Relaxed structures from a DFT study of the fcc Cu(111) / 6.8 F atoms per nm² / hcp Ru(0001) junction

They can include metastable forms and reference structures, such as a clean host or a free molecule. Learned potentials proposed many of the starting structures, and made any amorphous part.

One of the parted halves (Cu21F4Ru60), relaxed in r2SCAN with the first 24 atoms held:
85
Lattice="9.2425 0 0 -4.6212 8.0042 0 0 0 35" pbc="T T F"
Ru 0.699 0.552 25.301
Ru 5.32 0.552 25.301
Ru 3.009 1.886 25.301
Ru 7.631 1.886 25.301
Ru 0.699 3.22 25.301
Ru 5.32 3.22 25.301
Ru -1.612 4.554 25.301
Ru 3.009 4.554 25.301
Ru 0.699 5.888 25.301
Ru 5.32 5.888 25.301
Ru -1.612 7.222 25.301
Ru 3.009 7.222 25.301
Ru 2.239 0.552 27.448
Ru 6.86 0.552 27.448
Ru -0.072 1.886 27.448
Ru 4.55 1.886 27.448
Ru 2.239 3.22 27.448
Ru 6.86 3.22 27.448
Ru -0.072 4.554 27.448
Ru 4.55 4.554 27.448
Ru -2.382 5.888 27.448
Ru 2.239 5.888 27.448
Ru -0.072 7.222 27.448
Ru 4.55 7.222 27.448
F -4.25 7.994 13.535
F -0.384 4.535 13.596
F 2.467 6.183 13.613
F 4.605 1.719 13.652
Cu 3.815 0.413 14.796
Cu 8.362 0.684 14.808
Cu 6.128 1.906 14.803
Cu -1.011 3.206 14.795
Cu -0.876 5.94 14.798
Cu 3.901 5.878 14.823
Cu -3.065 7.173 14.81
Cu 6.078 4.579 14.921
Cu 1.471 7.24 14.85
Cu 7.613 1.902 16.74
Cu -1.594 7.218 16.743
Cu 5.322 0.533 16.766
Cu 0.721 0.586 16.763
Cu 2.993 1.877 16.756
Cu 0.698 3.207 16.756
Cu 5.265 3.224 16.769
Cu 3.021 4.548 16.757
Cu -1.585 4.55 16.794
Cu 0.714 5.869 16.771
Cu 5.309 5.894 16.781
Cu 3.03 7.235 16.771
Ru 2.244 0.545 18.901
Ru 6.867 0.555 18.904
Ru -0.072 1.882 18.904
Ru 4.559 1.884 18.89
Ru 2.247 3.221 18.885
Ru 6.862 3.219 18.911
Ru -0.063 4.557 18.903
Ru 4.557 4.551 18.92
Ru -2.376 5.889 18.9
Ru 2.244 5.891 18.904
Ru -0.07 7.219 18.919
Ru 4.558 7.222 18.906
Ru 0.703 0.551 20.994
Ru 5.325 0.552 20.994
Ru 3.012 1.885 20.99
Ru 7.635 1.883 20.995
Ru 0.704 3.218 20.99
Ru 5.324 3.22 20.995
Ru -1.606 4.554 20.994
Ru 3.012 4.553 20.99
Ru 0.705 5.888 20.997
Ru 5.323 5.887 20.999
Ru -1.608 7.224 20.997
Ru 3.014 7.222 20.996
Ru 2.245 3.219 23.148
Ru 2.245 0.554 23.152
Ru 6.866 0.551 23.156
Ru -0.064 1.887 23.151
Ru 4.553 1.886 23.153
Ru 6.866 3.22 23.155
Ru -0.064 4.552 23.153
Ru 4.554 4.553 23.153
Ru -2.376 5.887 23.154
Ru 2.246 5.887 23.153
Ru -0.065 7.221 23.154
Ru 4.556 7.223 23.158

One of the parted halves (Cu52F2), relaxed in r2SCAN with the first 26 atoms held:
54
Lattice="9.2425 0 0 -4.6212 8.0042 0 0 0 35" pbc="T T F"
Cu 5.332 0.205 6.5
Cu 2.844 0.821 6.5
Cu 0.355 1.437 6.5
Cu 7.11 2.052 6.5
Cu 4.621 2.668 6.5
Cu 2.133 3.284 6.5
Cu -0.355 3.899 6.5
Cu 6.399 4.515 6.5
Cu 3.91 5.131 6.5
Cu 1.422 5.747 6.5
Cu -1.066 6.362 6.5
Cu -3.555 6.978 6.5
Cu 3.199 7.594 6.5
Cu 1.422 0.41 8.544
Cu 8.176 1.026 8.544
Cu 5.688 1.642 8.544
Cu 3.199 2.258 8.544
Cu 0.711 2.873 8.544
Cu -1.777 3.489 8.544
Cu 4.977 4.105 8.544
Cu 2.488 4.72 8.544
Cu 0 5.336 8.544
Cu -2.488 5.952 8.544
Cu 4.266 6.568 8.544
Cu 1.777 7.183 8.544
Cu -0.711 7.799 8.544
Cu 6.747 0.611 10.549
Cu 6.039 3.073 10.548
Cu -1.431 4.921 10.546
Cu 4.238 1.215 10.579
Cu 1.772 1.841 10.609
Cu -0.704 2.438 10.583
Cu 3.546 3.686 10.575
Cu 1.067 4.301 10.582
Cu 5.315 5.544 10.609
Cu 2.836 6.133 10.583
Cu 0.366 6.752 10.584
Cu -2.143 7.387 10.574
Cu -4.615 7.992 10.578
Cu 3.16 7.614 12.532
Cu 5.335 0.205 12.576
Cu 2.925 0.817 12.632
Cu 0.274 1.479 12.631
Cu 7.084 2.049 12.579
Cu 4.659 2.642 12.555
Cu 2.118 3.238 12.595
Cu -0.41 3.895 12.556
Cu 6.406 4.489 12.575
Cu 3.969 5.126 12.623
Cu 1.359 5.791 12.636
Cu -1.062 6.329 12.553
Cu -3.559 6.911 12.623
F 1.41 0.42 13.969
F 2.477 4.693 13.979

One of the parted halves (Cu21F3Ru60), relaxed in r2SCAN with the first 24 atoms held:
84
Lattice="9.2425 0 0 -4.6212 8.0042 0 0 0 35" pbc="T T F"
Ru 0.699 0.552 25.301
Ru 5.32 0.552 25.301
Ru 3.009 1.886 25.301
Ru 7.631 1.886 25.301
Ru 0.699 3.22 25.301
Ru 5.32 3.22 25.301
Ru -1.612 4.554 25.301
Ru 3.009 4.554 25.301
Ru 0.699 5.888 25.301
Ru 5.32 5.888 25.301
Ru -1.612 7.222 25.301
Ru 3.009 7.222 25.301
Ru 2.239 0.552 27.448
Ru 6.86 0.552 27.448
Ru -0.072 1.886 27.448
Ru 4.55 1.886 27.448
Ru 2.239 3.22 27.448
Ru 6.86 3.22 27.448
Ru -0.072 4.554 27.448
Ru 4.55 4.554 27.448
Ru -2.382 5.888 27.448
Ru 2.239 5.888 27.448
Ru -0.072 7.222 27.448
Ru 4.55 7.222 27.448
F 4.627 1.661 13.597
F -0.3 4.505 13.597
F 4.675 7.432 13.562
Cu 3.825 0.398 14.786
Cu 8.282 0.624 14.814
Cu 6.116 1.911 14.795
Cu -0.995 3.18 14.787
Cu -0.829 5.92 14.795
Cu -3.025 7.154 14.816
Cu 6.08 4.564 14.931
Cu 3.838 5.984 14.88
Cu 1.488 7.218 14.93
Cu 0.721 0.586 16.742
Cu 2.993 1.877 16.749
Cu 7.616 1.907 16.736
Cu 0.703 3.2 16.749
Cu 3.019 4.568 16.719
Cu -1.582 7.218 16.736
Cu 5.306 0.572 16.789
Cu 5.26 3.223 16.77
Cu -1.582 4.549 16.788
Cu 0.734 5.836 16.771
Cu 5.325 5.89 16.798
Cu 3.014 7.225 16.798
Ru 2.245 0.546 18.9
Ru 6.869 0.558 18.905
Ru -0.071 1.883 18.9
Ru 4.557 1.889 18.9
Ru 2.25 3.227 18.876
Ru 6.863 3.217 18.911
Ru -0.063 4.556 18.9
Ru 4.554 4.553 18.918
Ru -2.372 5.891 18.904
Ru 2.245 5.887 18.918
Ru -0.067 7.219 18.911
Ru 4.558 7.224 18.904
Ru 0.705 0.554 20.993
Ru 5.325 0.552 20.995
Ru 3.011 1.887 20.988
Ru 7.638 1.886 20.998
Ru 0.706 3.218 20.988
Ru 5.323 3.22 20.996
Ru -1.607 4.554 20.995
Ru 3.013 4.552 20.994
Ru 0.704 5.887 20.996
Ru 5.324 5.888 20.998
Ru -1.609 7.224 20.998
Ru 3.014 7.222 20.998
Ru 2.245 3.218 23.15
Ru 2.246 0.554 23.152
Ru 6.866 0.552 23.155
Ru -0.063 1.887 23.151
Ru 4.553 1.886 23.153
Ru 6.866 3.22 23.154
Ru -0.064 4.552 23.153
Ru 4.556 4.553 23.154
Ru -2.375 5.887 23.155
Ru 2.246 5.887 23.154
Ru -0.064 7.222 23.153
Ru 4.558 7.224 23.157

One of the parted halves (Cu61F3), relaxed in r2SCAN with the first 26 atoms held:
64
Lattice="9.2425 0 0 -4.6212 8.0042 0 0 0 35" pbc="T T F"
Cu 5.332 0.205 6.5
Cu 2.844 0.821 6.5
Cu 0.355 1.437 6.5
Cu 7.11 2.052 6.5
Cu 4.621 2.668 6.5
Cu 2.133 3.284 6.5
Cu -0.355 3.899 6.5
Cu 6.399 4.515 6.5
Cu 3.91 5.131 6.5
Cu 1.422 5.747 6.5
Cu -1.066 6.362 6.5
Cu -3.555 6.978 6.5
Cu 3.199 7.594 6.5
Cu 1.422 0.41 8.544
Cu 8.176 1.026 8.544
Cu 5.688 1.642 8.544
Cu 3.199 2.258 8.544
Cu 0.711 2.873 8.544
Cu -1.777 3.489 8.544
Cu 4.977 4.105 8.544
Cu 2.488 4.72 8.544
Cu 0 5.336 8.544
Cu -2.488 5.952 8.544
Cu 4.266 6.568 8.544
Cu 1.777 7.183 8.544
Cu -0.711 7.799 8.544
Cu 6.738 0.613 10.581
Cu 4.261 1.214 10.572
Cu 1.766 1.846 10.593
Cu -0.719 2.46 10.568
Cu 6.032 3.074 10.589
Cu 3.549 3.69 10.579
Cu 1.063 4.308 10.583
Cu -1.429 4.917 10.581
Cu 5.324 5.534 10.567
Cu 2.837 6.154 10.573
Cu 0.354 6.762 10.565
Cu -2.137 7.376 10.594
Cu -4.619 8.001 10.568
Cu 5.297 0.187 12.613
Cu 2.809 0.827 12.618
Cu 0.353 1.442 12.636
Cu 7.133 2.065 12.612
Cu 4.545 2.638 12.602
Cu 2.117 3.282 12.634
Cu -0.328 3.879 12.613
Cu 6.415 4.526 12.614
Cu 3.883 5.102 12.608
Cu 1.438 5.731 12.634
Cu -1.064 6.353 12.624
Cu -3.571 6.993 12.629
Cu 3.21 7.581 12.581
Cu 5.664 1.673 14.539
Cu 5.031 4.075 14.519
Cu 8.106 1.016 14.58
Cu 0.063 5.346 14.586
Cu -2.566 5.929 14.632
Cu 4.236 6.438 14.57
Cu 1.725 7.216 14.599
Cu -0.648 7.843 14.628
Cu -1.802 3.424 14.655
F -2.022 7.323 15.841
F -0.614 4.212 15.965
F 3.313 7.514 15.951

One of the parted halves (Cu12F2Ru60), relaxed in r2SCAN with the first 24 atoms held:
74
Lattice="9.2425 0 0 -4.6212 8.0042 0 0 0 35" pbc="T T F"
Ru 0.699 0.552 25.301
Ru 5.32 0.552 25.301
Ru 3.009 1.886 25.301
Ru 7.631 1.886 25.301
Ru 0.699 3.22 25.301
Ru 5.32 3.22 25.301
Ru -1.612 4.554 25.301
Ru 3.009 4.554 25.301
Ru 0.699 5.888 25.301
Ru 5.32 5.888 25.301
Ru -1.612 7.222 25.301
Ru 3.009 7.222 25.301
Ru 2.239 0.552 27.448
Ru 6.86 0.552 27.448
Ru -0.072 1.886 27.448
Ru 4.55 1.886 27.448
Ru 2.239 3.22 27.448
Ru 6.86 3.22 27.448
Ru -0.072 4.554 27.448
Ru 4.55 4.554 27.448
Ru -2.382 5.888 27.448
Ru 2.239 5.888 27.448
Ru -0.072 7.222 27.448
Ru 4.55 7.222 27.448
F 8.401 0.554 15.519
F 1.47 4.557 15.52
Cu 0.818 0.527 16.76
Cu 5.277 0.57 16.818
Cu 3.05 1.856 16.818
Cu 7.556 1.976 16.758
Cu 0.673 3.167 16.792
Cu 5.313 3.202 16.798
Cu 3.129 4.53 16.76
Cu -1.655 4.572 16.818
Cu 5.361 5.857 16.818
Cu 0.624 5.978 16.759
Cu -1.619 7.204 16.798
Cu 2.985 7.17 16.791
Ru 6.872 0.548 18.916
Ru 2.231 0.553 18.902
Ru -0.063 1.89 18.891
Ru 4.555 1.885 18.927
Ru 2.238 3.224 18.917
Ru 6.875 3.206 18.9
Ru -0.06 4.55 18.917
Ru 4.542 4.555 18.902
Ru -2.377 5.887 18.927
Ru 2.247 5.892 18.891
Ru -0.057 7.209 18.901
Ru 4.549 7.226 18.917
Ru 0.703 0.551 20.988
Ru 5.327 0.551 20.995
Ru 3.013 1.888 20.995
Ru 7.635 1.883 20.986
Ru 0.702 3.217 20.993
Ru 5.326 3.221 20.989
Ru -1.605 4.553 20.994
Ru 3.013 4.553 20.987
Ru 0.704 5.886 20.987
Ru 5.323 5.89 20.995
Ru -1.606 7.223 20.989
Ru 3.012 7.219 20.993
Ru 2.245 0.55 23.153
Ru 6.865 0.553 23.154
Ru -0.068 1.884 23.154
Ru 4.555 1.887 23.152
Ru 2.245 3.22 23.154
Ru 6.864 3.22 23.153
Ru -0.067 4.555 23.154
Ru 4.555 4.552 23.154
Ru -2.376 5.889 23.152
Ru 2.243 5.887 23.154
Ru -0.068 7.222 23.153
Ru 4.556 7.222 23.153

One of the parted halves (Cu52F), relaxed in r2SCAN with the first 26 atoms held:
53
Lattice="9.2425 0 0 -4.6212 8.0042 0 0 0 35" pbc="T T F"
Cu 5.332 0.205 6.5
Cu 2.844 0.821 6.5
Cu 0.355 1.437 6.5
Cu 7.11 2.052 6.5
Cu 4.621 2.668 6.5
Cu 2.133 3.284 6.5
Cu -0.355 3.899 6.5
Cu 6.399 4.515 6.5
Cu 3.91 5.131 6.5
Cu 1.422 5.747 6.5
Cu -1.066 6.362 6.5
Cu -3.555 6.978 6.5
Cu 3.199 7.594 6.5
Cu 1.422 0.41 8.544
Cu 8.176 1.026 8.544
Cu 5.688 1.642 8.544
Cu 3.199 2.258 8.544
Cu 0.711 2.873 8.544
Cu -1.777 3.489 8.544
Cu 4.977 4.105 8.544
Cu 2.488 4.72 8.544
Cu 0 5.336 8.544
Cu -2.488 5.952 8.544
Cu 4.266 6.568 8.544
Cu 1.777 7.183 8.544
Cu -0.711 7.799 8.544
Cu 6.743 0.607 10.559
Cu 4.264 1.237 10.591
Cu 1.771 1.834 10.564
Cu -0.716 2.456 10.565
Cu 6.03 3.076 10.592
Cu 3.557 3.685 10.591
Cu 1.061 4.305 10.559
Cu -1.445 4.911 10.591
Cu 5.321 5.522 10.591
Cu 2.849 6.135 10.591
Cu 0.35 6.764 10.555
Cu -2.138 7.373 10.559
Cu 4.611 7.994 10.564
Cu 5.333 0.178 12.581
Cu 2.827 0.803 12.58
Cu 0.347 1.427 12.588
Cu 7.134 2.015 12.563
Cu 4.595 2.576 12.634
Cu 2.083 3.264 12.56
Cu -0.35 3.888 12.583
Cu 6.472 4.532 12.633
Cu 3.84 5.181 12.635
Cu 1.396 5.742 12.581
Cu -1.06 6.369 12.58
Cu -3.553 7.009 12.562
Cu 3.187 7.598 12.583
F 4.967 4.087 13.965

One of the parted halves (Cu21F4Ru60), relaxed in r2SCAN with the first 24 atoms held:
85
Lattice="9.2425 0 0 -4.6212 8.0042 0 0 0 35" pbc="T T F"
Ru 0.699 0.552 25.301
Ru 5.32 0.552 25.301
Ru 3.009 1.886 25.301
Ru 7.631 1.886 25.301
Ru 0.699 3.22 25.301
Ru 5.32 3.22 25.301
Ru -1.612 4.554 25.301
Ru 3.009 4.554 25.301
Ru 0.699 5.888 25.301
Ru 5.32 5.888 25.301
Ru -1.612 7.222 25.301
Ru 3.009 7.222 25.301
Ru 2.239 0.552 27.448
Ru 6.86 0.552 27.448
Ru -0.072 1.886 27.448
Ru 4.55 1.886 27.448
Ru 2.239 3.22 27.448
Ru 6.86 3.22 27.448
Ru -0.072 4.554 27.448
Ru 4.55 4.554 27.448
Ru -2.382 5.888 27.448
Ru 2.239 5.888 27.448
Ru -0.072 7.222 27.448
Ru 4.55 7.222 27.448
F 0.358 6.471 13.536
F 2.462 0.263 13.615
F -0.384 1.905 13.596
F 4.603 4.719 13.654
Cu 8.368 0.5 14.798
Cu 3.901 0.562 14.823
Cu -1.011 3.234 14.796
Cu 6.128 4.533 14.804
Cu -0.882 5.755 14.809
Cu 3.815 6.027 14.796
Cu 1.558 7.271 14.811
Cu 6.078 1.861 14.921
Cu -3.151 7.204 14.851
Cu -1.629 4.537 16.74
Cu 3.028 7.226 16.743
Cu 5.309 0.546 16.781
Cu 0.715 0.571 16.772
Cu 3.022 1.892 16.756
Cu 7.658 1.889 16.794
Cu 0.699 3.232 16.756
Cu 5.266 3.215 16.77
Cu 2.994 4.563 16.756
Cu 0.721 5.854 16.763
Cu 5.323 5.907 16.767
Cu -1.591 7.209 16.771
Ru 2.244 0.549 18.905
Ru 6.867 0.551 18.901
Ru -0.063 1.882 18.903
Ru 4.557 1.888 18.92
Ru 2.248 3.219 18.884
Ru 6.863 3.221 18.911
Ru -0.072 4.557 18.904
Ru 4.56 4.556 18.89
Ru -2.375 5.884 18.904
Ru 2.245 5.895 18.901
Ru -0.063 7.222 18.906
Ru 4.552 7.225 18.919
Ru 0.705 0.552 20.997
Ru 5.323 0.553 20.999
Ru 3.012 1.887 20.99
Ru 7.637 1.886 20.994
Ru 0.705 3.222 20.99
Ru 5.324 3.22 20.995
Ru -1.607 4.557 20.995
Ru 3.013 4.554 20.99
Ru 0.704 5.888 20.995
Ru 5.326 5.888 20.994
Ru -1.607 7.222 20.997
Ru 3.014 7.22 20.997
Ru 2.245 3.221 23.149
Ru 2.246 0.552 23.153
Ru 6.867 0.552 23.154
Ru -0.063 1.887 23.153
Ru 4.555 1.887 23.153
Ru 6.866 3.22 23.155
Ru -0.063 4.553 23.151
Ru 4.553 4.554 23.153
Ru -2.376 5.889 23.156
Ru 2.245 5.885 23.152
Ru -0.065 7.221 23.158
Ru 4.557 7.223 23.154

One of the parted halves (Cu52F2), relaxed in r2SCAN with the first 26 atoms held:
54
Lattice="9.2425 0 0 -4.6212 8.0042 0 0 0 35" pbc="T T F"
Cu 5.332 0.205 6.5
Cu 2.844 0.821 6.5
Cu 0.355 1.437 6.5
Cu 7.11 2.052 6.5
Cu 4.621 2.668 6.5
Cu 2.133 3.284 6.5
Cu -0.355 3.899 6.5
Cu 6.399 4.515 6.5
Cu 3.91 5.131 6.5
Cu 1.422 5.747 6.5
Cu -1.066 6.362 6.5
Cu -3.555 6.978 6.5
Cu 3.199 7.594 6.5
Cu 1.422 0.41 8.544
Cu 8.176 1.026 8.544
Cu 5.688 1.642 8.544
Cu 3.199 2.258 8.544
Cu 0.711 2.873 8.544
Cu -1.777 3.489 8.544
Cu 4.977 4.105 8.544
Cu 2.488 4.72 8.544
Cu 0 5.336 8.544
Cu -2.488 5.952 8.544
Cu 4.266 6.568 8.544
Cu 1.777 7.183 8.544
Cu -0.711 7.799 8.544
Cu 4.25 1.22 10.55
Cu -2.137 7.374 10.546
Cu 0 0.002 10.573
Cu 6.751 0.622 10.578
Cu 1.764 1.849 10.602
Cu -0.712 2.45 10.587
Cu 6.054 3.063 10.578
Cu 3.544 3.69 10.576
Cu 1.056 4.295 10.603
Cu -1.416 4.91 10.572
Cu 5.304 5.528 10.575
Cu 2.831 6.133 10.576
Cu 0.364 6.755 10.583
Cu 3.191 7.585 12.54
Cu 5.311 0.206 12.576
Cu 2.853 0.783 12.573
Cu 0.383 1.368 12.635
Cu 7.055 2.027 12.64
Cu 4.638 2.628 12.552
Cu 2.157 3.194 12.608
Cu -0.406 3.946 12.605
Cu 6.371 4.533 12.559
Cu 3.971 5.145 12.626
Cu 1.352 5.805 12.628
Cu -1.094 6.373 12.574
Cu -3.546 6.969 12.572
F -0.663 2.488 14.009
F 2.443 4.688 13.956

One of the parted halves (Cu21F3Ru60), relaxed in r2SCAN with the first 24 atoms held:
84
Lattice="9.2425 0 0 -4.6212 8.0042 0 0 0 35" pbc="T T F"
Ru 0.699 0.552 25.301
Ru 5.32 0.552 25.301
Ru 3.009 1.886 25.301
Ru 7.631 1.886 25.301
Ru 0.699 3.22 25.301
Ru 5.32 3.22 25.301
Ru -1.612 4.554 25.301
Ru 3.009 4.554 25.301
Ru 0.699 5.888 25.301
Ru 5.32 5.888 25.301
Ru -1.612 7.222 25.301
Ru 3.009 7.222 25.301
Ru 2.239 0.552 27.448
Ru 6.86 0.552 27.448
Ru -0.072 1.886 27.448
Ru 4.55 1.886 27.448
Ru 2.239 3.22 27.448
Ru 6.86 3.22 27.448
Ru -0.072 4.554 27.448
Ru 4.55 4.554 27.448
Ru -2.382 5.888 27.448
Ru 2.239 5.888 27.448
Ru -0.072 7.222 27.448
Ru 4.55 7.222 27.448
F 2.395 0.387 13.606
F 6.624 3.222 13.559
F 2.396 6.058 13.603
Cu 3.896 0.44 14.786
Cu 6.09 1.746 14.815
Cu 6.09 4.697 14.815
Cu 3.895 6.002 14.786
Cu -3.185 7.218 14.796
Cu 1.436 7.23 14.796
Cu 8.398 0.569 14.928
Cu -0.956 3.22 14.876
Cu -0.843 5.872 14.929
Cu 5.313 0.528 16.736
Cu 3.029 1.899 16.749
Cu 0.684 3.221 16.718
Cu 5.283 3.221 16.74
Cu 3.029 4.542 16.749
Cu 5.313 5.914 16.736
Cu 0.729 0.608 16.77
Cu 7.631 1.887 16.798
Cu -1.611 4.555 16.798
Cu 0.73 5.833 16.77
Cu -1.618 7.247 16.789
Cu 3.003 7.198 16.788
Ru 2.243 0.552 18.899
Ru 6.86 0.552 18.905
Ru -0.062 1.887 18.919
Ru 4.561 1.884 18.899
Ru 2.236 3.22 18.876
Ru 6.864 3.221 18.905
Ru -0.062 4.554 18.919
Ru 4.562 4.557 18.899
Ru -2.382 5.889 18.905
Ru 2.243 5.889 18.899
Ru -0.06 7.221 18.91
Ru 4.561 7.224 18.911
Ru 0.704 0.554 20.996
Ru 5.323 0.555 20.997
Ru 3.015 1.889 20.988
Ru 7.636 1.887 20.998
Ru 0.706 3.22 20.995
Ru 5.322 3.22 20.993
Ru -1.607 4.554 20.998
Ru 3.015 4.552 20.987
Ru 0.704 5.887 20.996
Ru 5.323 5.886 20.997
Ru -1.607 7.222 20.995
Ru 3.014 7.223 20.995
Ru 2.247 0.554 23.153
Ru 6.867 0.551 23.155
Ru -0.064 1.886 23.154
Ru 4.554 1.888 23.151
Ru 2.248 3.22 23.15
Ru 6.864 3.22 23.157
Ru -0.064 4.554 23.154
Ru 4.554 4.552 23.151
Ru -2.376 5.889 23.155
Ru 2.247 5.886 23.153
Ru -0.065 7.222 23.153
Ru 4.556 7.222 23.153

One of the parted halves (Cu61F3), relaxed in r2SCAN with the first 26 atoms held:
64
Lattice="9.2425 0 0 -4.6212 8.0042 0 0 0 35" pbc="T T F"
Cu 5.332 0.205 6.5
Cu 2.844 0.821 6.5
Cu 0.355 1.437 6.5
Cu 7.11 2.052 6.5
Cu 4.621 2.668 6.5
Cu 2.133 3.284 6.5
Cu -0.355 3.899 6.5
Cu 6.399 4.515 6.5
Cu 3.91 5.131 6.5
Cu 1.422 5.747 6.5
Cu -1.066 6.362 6.5
Cu -3.555 6.978 6.5
Cu 3.199 7.594 6.5
Cu 1.422 0.41 8.544
Cu 8.176 1.026 8.544
Cu 5.688 1.642 8.544
Cu 3.199 2.258 8.544
Cu 0.711 2.873 8.544
Cu -1.777 3.489 8.544
Cu 4.977 4.105 8.544
Cu 2.488 4.72 8.544
Cu 0 5.336 8.544
Cu -2.488 5.952 8.544
Cu 4.266 6.568 8.544
Cu 1.777 7.183 8.544
Cu -0.711 7.799 8.544
Cu 6.744 0.613 10.576
Cu 4.26 1.216 10.583
Cu 1.764 1.841 10.593
Cu -0.729 2.45 10.58
Cu 6.037 3.066 10.569
Cu 3.551 3.695 10.579
Cu 1.062 4.307 10.579
Cu -1.424 4.924 10.583
Cu 5.326 5.539 10.575
Cu 2.837 6.152 10.573
Cu 0.357 6.765 10.563
Cu -2.135 7.375 10.586
Cu 4.622 7.999 10.574
Cu 5.322 0.201 12.616
Cu 2.814 0.828 12.622
Cu 0.344 1.441 12.645
Cu 7.09 2.05 12.648
Cu 4.566 2.656 12.602
Cu 2.123 3.277 12.619
Cu -0.332 3.867 12.598
Cu 6.413 4.491 12.576
Cu 3.877 5.119 12.624
Cu 1.422 5.715 12.626
Cu -1.044 6.37 12.62
Cu -3.555 7.014 12.633
Cu 3.205 7.576 12.587
Cu 5.067 4.139 14.524
Cu -2.494 5.936 14.544
Cu 8.08 0.992 14.586
Cu 5.656 1.721 14.637
Cu -0.018 5.342 14.615
Cu 4.328 6.501 14.591
Cu 1.738 7.13 14.575
Cu -0.74 7.71 14.622
Cu -1.782 3.428 14.66
F 4.305 1.099 15.858
F -0.397 3.974 15.9
F 3.255 7.482 15.957

One of the parted halves (Cu12F2Ru60), relaxed in r2SCAN with the first 24 atoms held:
74
Lattice="9.2425 0 0 -4.6212 8.0042 0 0 0 35" pbc="T T F"
Ru 0.699 0.552 25.301
Ru 5.32 0.552 25.301
Ru 3.009 1.886 25.301
Ru 7.631 1.886 25.301
Ru 0.699 3.22 25.301
Ru 5.32 3.22 25.301
Ru -1.612 4.554 25.301
Ru 3.009 4.554 25.301
Ru 0.699 5.888 25.301
Ru 5.32 5.888 25.301
Ru -1.612 7.222 25.301
Ru 3.009 7.222 25.301
Ru 2.239 0.552 27.448
Ru 6.86 0.552 27.448
Ru -0.072 1.886 27.448
Ru 4.55 1.886 27.448
Ru 2.239 3.22 27.448
Ru 6.86 3.22 27.448
Ru -0.072 4.554 27.448
Ru 4.55 4.554 27.448
Ru -2.382 5.888 27.448
Ru 2.239 5.888 27.448
Ru -0.072 7.222 27.448
Ru 4.55 7.222 27.448
F 8.399 0.553 15.499
F 3.778 3.221 15.499
Cu 0.787 0.534 16.761
Cu 5.293 0.505 16.84
Cu 2.984 1.803 16.76
Cu 7.607 1.971 16.76
Cu 5.408 3.239 16.762
Cu 0.672 3.269 16.84
Cu -1.59 4.592 16.796
Cu 2.953 4.619 16.76
Cu 0.66 5.89 16.797
Cu 5.378 5.889 16.84
Cu -1.59 7.187 16.796
Cu 2.953 7.158 16.76
Ru 2.238 0.566 18.871
Ru 6.87 0.555 18.915
Ru -0.07 1.88 18.916
Ru 4.551 1.894 18.916
Ru 2.248 3.219 18.915
Ru 6.859 3.208 18.871
Ru -0.067 4.552 18.928
Ru 4.548 4.55 18.916
Ru -2.381 5.889 18.928
Ru 2.258 5.889 18.87
Ru -0.067 7.226 18.928
Ru 4.548 7.227 18.916
Ru 0.702 0.551 20.987
Ru 5.325 0.556 21.001
Ru 3.013 1.887 20.988
Ru 7.634 1.886 20.987
Ru 0.704 3.218 21.001
Ru 5.323 3.222 20.987
Ru -1.609 4.553 20.99
Ru 3.012 4.554 20.987
Ru 0.704 5.889 20.989
Ru 5.32 5.888 21.001
Ru -1.609 7.224 20.99
Ru 3.012 7.223 20.987
Ru 2.244 0.551 23.154
Ru 6.865 0.552 23.154
Ru -0.068 1.885 23.153
Ru 4.553 1.887 23.153
Ru 2.244 3.22 23.154
Ru 6.865 3.221 23.154
Ru -0.068 4.556 23.153
Ru 4.554 4.553 23.153
Ru -2.376 5.888 23.153
Ru 2.241 5.888 23.154
Ru -0.068 7.22 23.153
Ru 4.554 7.223 23.153
